Relaxed structures: NaLiZnO2

A uniaxial stress strained NaLiZnO2 along [0001]. Positive strain is tensile. Indices refer to the conventional cell of the ordered crystal (P3m1). The atoms and the rest of the lattice relaxed, so that the only stress is the imposed one.

NaLiZnO2 (P3m1), relaxed in HSE06 (VASP):
{"group": "P3m1", "cell": {"a": 3.283, "c": 5.822}, "sites": [["Li", "1b", "1/3", "2/3", 0.309], ["Na", "1a", 0, 0, 0.0017], ["O", "1b", "1/3", "2/3", 0.7175], ["O", "1c", "2/3", "1/3", 0.2624], ["Zn", "1c", "2/3", "1/3", 0.6001]]}

NaLiZnO2 (P3m1), relaxed in PBEsol (VASP):
{"group": "P3m1", "cell": {"a": 3.277, "c": 5.805}, "sites": [["Li", "1b", "1/3", "2/3", 0.3118], ["Na", "1a", 0, 0, 0], ["O", "1b", "1/3", "2/3", 0.7183], ["O", "1c", "2/3", "1/3", 0.2616], ["Zn", "1c", "2/3", "1/3", 0.5991]]}

NaLiZnO2 (P3m1), relaxed in LDA (Quantum ESPRESSO):
{"group": "P3m1", "cell": {"a": 3.224, "c": 5.69}, "sites": [["Li", "1b", "1/3", "2/3", 0.3099], ["Na", "1a", 0, 0, 0.9998], ["O", "1b", "1/3", "2/3", 0.7204], ["O", "1c", "2/3", "1/3", 0.2603], ["Zn", "1c", "2/3", "1/3", 0.6003]]}

NaLiZnO2 (P3m1), relaxed in vdW-DF (SIESTA):
{"group": "P3m1", "cell": {"a": 3.36, "c": 5.934}, "sites": [["Li", "1b", "1/3", "2/3", 0.3089], ["Na", "1a", 0, 0, 0.9989], ["O", "1b", "1/3", "2/3", 0.722], ["O", "1c", "2/3", "1/3", 0.2611], ["Zn", "1c", "2/3", "1/3", 0.5998]]}

NaLiZnO2 (P3m1), -1.2% uniaxial strain along [0001], relaxed in HSE06 (VASP):
{"group": "P3m1", "cell": {"a": 3.292, "c": 5.751}, "sites": [["Li", "1b", "1/3", "2/3", 0.3094], ["Na", "1a", 0, 0, 0.0021], ["O", "1b", "1/3", "2/3", 0.7173], ["O", "1c", "2/3", "1/3", 0.2606], ["Zn", "1c", "2/3", "1/3", 0.6013]]}

NaLiZnO2 (P3m1), -1.2% uniaxial strain along [0001], relaxed in PBEsol (VASP):
{"group": "P3m1", "cell": {"a": 3.286, "c": 5.736}, "sites": [["Li", "1b", "1/3", "2/3", 0.3118], ["Na", "1a", 0, 0, 0.0003], ["O", "1b", "1/3", "2/3", 0.7184], ["O", "1c", "2/3", "1/3", 0.2598], ["Zn", "1c", "2/3", "1/3", 0.6003]]}

NaLiZnO2 (P3m1), -1.2% uniaxial strain along [0001], relaxed in r2SCAN (VASP):
{"group": "P3m1", "cell": {"a": 3.282, "c": 5.698}, "sites": [["Li", "1b", "1/3", "2/3", 0.3089], ["Na", "1a", 0, 0, 0.0001], ["O", "1b", "1/3", "2/3", 0.7204], ["O", "1c", "2/3", "1/3", 0.2591], ["Zn", "1c", "2/3", "1/3", 0.6021]]}

NaLiZnO2 (P3m1), -1.2% uniaxial strain along [0001], relaxed in LDA (Quantum ESPRESSO):
{"group": "P3m1", "cell": {"a": 3.233, "c": 5.622}, "sites": [["Li", "1b", "1/3", "2/3", 0.3102], ["Na", "1a", 0, 0, 0.0001], ["O", "1b", "1/3", "2/3", 0.7203], ["O", "1c", "2/3", "1/3", 0.2585], ["Zn", "1c", "2/3", "1/3", 0.6016]]}

NaLiZnO2 (P3m1), -1.2% uniaxial strain along [0001], relaxed in vdW-DF (SIESTA):
{"group": "P3m1", "cell": {"a": 3.368, "c": 5.862}, "sites": [["Li", "1b", "1/3", "2/3", 0.3092], ["Na", "1a", 0, 0, 0.9996], ["O", "1b", "1/3", "2/3", 0.7219], ["O", "1c", "2/3", "1/3", 0.2593], ["Zn", "1c", "2/3", "1/3", 0.6007]]}

NaLiZnO2 (P3m1), -2.4% uniaxial strain along [0001], relaxed in HSE06 (VASP):
{"group": "P3m1", "cell": {"a": 3.301, "c": 5.681}, "sites": [["Li", "1b", "1/3", "2/3", 0.3097], ["Na", "1a", 0, 0, 0.0026], ["O", "1b", "1/3", "2/3", 0.7171], ["O", "1c", "2/3", "1/3", 0.2588], ["Zn", "1c", "2/3", "1/3", 0.6026]]}

NaLiZnO2 (P3m1), -2.4% uniaxial strain along [0001], relaxed in PBEsol (VASP):
{"group": "P3m1", "cell": {"a": 3.295, "c": 5.666}, "sites": [["Li", "1b", "1/3", "2/3", 0.3119], ["Na", "1a", 0, 0, 0.0007], ["O", "1b", "1/3", "2/3", 0.7184], ["O", "1c", "2/3", "1/3", 0.258], ["Zn", "1c", "2/3", "1/3", 0.6017]]}

NaLiZnO2 (P3m1), -2.4% uniaxial strain along [0001], relaxed in r2SCAN (VASP):
{"group": "P3m1", "cell": {"a": 3.291, "c": 5.629}, "sites": [["Li", "1b", "1/3", "2/3", 0.3097], ["Na", "1a", 0, 0, 0.0005], ["O", "1b", "1/3", "2/3", 0.7198], ["O", "1c", "2/3", "1/3", 0.2571], ["Zn", "1c", "2/3", "1/3", 0.6035]]}

NaLiZnO2 (P3m1), -2.4% uniaxial strain along [0001], relaxed in LDA (Quantum ESPRESSO):
{"group": "P3m1", "cell": {"a": 3.242, "c": 5.553}, "sites": [["Li", "1b", "1/3", "2/3", 0.3104], ["Na", "1a", 0, 0, 0.0005], ["O", "1b", "1/3", "2/3", 0.7202], ["O", "1c", "2/3", "1/3", 0.2567], ["Zn", "1c", "2/3", "1/3", 0.603]]}

NaLiZnO2 (P3m1), -2.4% uniaxial strain along [0001], relaxed in vdW-DF (SIESTA):
{"group": "P3m1", "cell": {"a": 3.377, "c": 5.791}, "sites": [["Li", "1b", "1/3", "2/3", 0.3092], ["Na", "1a", 0, 0, 0.0001], ["O", "1b", "1/3", "2/3", 0.7218], ["O", "1c", "2/3", "1/3", 0.2576], ["Zn", "1c", "2/3", "1/3", 0.6019]]}

NaLiZnO2 (P3m1), -3.6% uniaxial strain along [0001], relaxed in HSE06 (VASP):
{"group": "P3m1", "cell": {"a": 3.31, "c": 5.612}, "sites": [["Li", "1b", "1/3", "2/3", 0.3099], ["Na", "1a", 0, 0, 0.003], ["O", "1b", "1/3", "2/3", 0.717], ["O", "1c", "2/3", "1/3", 0.2569], ["Zn", "1c", "2/3", "1/3", 0.6039]]}

NaLiZnO2 (P3m1), -3.6% uniaxial strain along [0001], relaxed in PBEsol (VASP):
{"group": "P3m1", "cell": {"a": 3.304, "c": 5.596}, "sites": [["Li", "1b", "1/3", "2/3", 0.312], ["Na", "1a", 0, 0, 0.0011], ["O", "1b", "1/3", "2/3", 0.7184], ["O", "1c", "2/3", "1/3", 0.2562], ["Zn", "1c", "2/3", "1/3", 0.6031]]}

NaLiZnO2 (P3m1), -3.6% uniaxial strain along [0001], relaxed in r2SCAN (VASP):
{"group": "P3m1", "cell": {"a": 3.301, "c": 5.56}, "sites": [["Li", "1b", "1/3", "2/3", 0.3104], ["Na", "1a", 0, 0, 0.001], ["O", "1b", "1/3", "2/3", 0.7194], ["O", "1c", "2/3", "1/3", 0.2552], ["Zn", "1c", "2/3", "1/3", 0.6047]]}

NaLiZnO2 (P3m1), -3.6% uniaxial strain along [0001], relaxed in LDA (Quantum ESPRESSO):
{"group": "P3m1", "cell": {"a": 3.252, "c": 5.485}, "sites": [["Li", "1b", "1/3", "2/3", 0.3104], ["Na", "1a", 0, 0, 0.0008], ["O", "1b", "1/3", "2/3", 0.7201], ["O", "1c", "2/3", "1/3", 0.2548], ["Zn", "1c", "2/3", "1/3", 0.6045]]}

NaLiZnO2 (P3m1), -3.6% uniaxial strain along [0001], relaxed in vdW-DF (SIESTA):
{"group": "P3m1", "cell": {"a": 3.385, "c": 5.72}, "sites": [["Li", "1b", "1/3", "2/3", 0.3092], ["Na", "1a", 0, 0, 0.0001], ["O", "1b", "1/3", "2/3", 0.7221], ["O", "1c", "2/3", "1/3", 0.2559], ["Zn", "1c", "2/3", "1/3", 0.6034]]}

NaLiZnO2 (P3m1), -3.6% uniaxial strain along [0001], other dimensions held, relaxed in HSE06 (VASP):
{"group": "P3m1", "cell": {"a": 3.283, "c": 5.612}, "sites": [["Li", "1b", "1/3", "2/3", 0.3082], ["Na", "1a", 0, 0, 0.002], ["O", "1b", "1/3", "2/3", 0.7198], ["O", "1c", "2/3", "1/3", 0.257], ["Zn", "1c", "2/3", "1/3", 0.6037]]}

NaLiZnO2 (P3m1), -3.6% uniaxial strain along [0001], other dimensions held, relaxed in PBEsol (VASP):
{"group": "P3m1", "cell": {"a": 3.277, "c": 5.596}, "sites": [["Li", "1b", "1/3", "2/3", 0.3106], ["Na", "1a", 0, 0, 0.0003], ["O", "1b", "1/3", "2/3", 0.7209], ["O", "1c", "2/3", "1/3", 0.2561], ["Zn", "1c", "2/3", "1/3", 0.6027]]}

NaLiZnO2 (P3m1), -3.6% uniaxial strain along [0001], other dimensions held, relaxed in r2SCAN (VASP):
{"group": "P3m1", "cell": {"a": 3.273, "c": 5.56}, "sites": [["Li", "1b", "1/3", "2/3", 0.3092], ["Na", "1a", 0, 0, 0.0002], ["O", "1b", "1/3", "2/3", 0.7219], ["O", "1c", "2/3", "1/3", 0.2551], ["Zn", "1c", "2/3", "1/3", 0.6043]]}

NaLiZnO2 (P3m1), -3.6% uniaxial strain along [0001], other dimensions held, relaxed in LDA (Quantum ESPRESSO):
{"group": "P3m1", "cell": {"a": 3.224, "c": 5.485}, "sites": [["Li", "1b", "1/3", "2/3", 0.3089], ["Na", "1a", 0, 0, 0.0001], ["O", "1b", "1/3", "2/3", 0.7229], ["O", "1c", "2/3", "1/3", 0.2548], ["Zn", "1c", "2/3", "1/3", 0.604]]}

NaLiZnO2 (P3m1), -3.6% uniaxial strain along [0001], other dimensions held, relaxed in vdW-DF (SIESTA):
{"group": "P3m1", "cell": {"a": 3.36, "c": 5.72}, "sites": [["Li", "1b", "1/3", "2/3", 0.3079], ["Na", "1a", 0, 0, 0.9999], ["O", "1b", "1/3", "2/3", 0.7238], ["O", "1c", "2/3", "1/3", 0.2559], ["Zn", "1c", "2/3", "1/3", 0.6032]]}
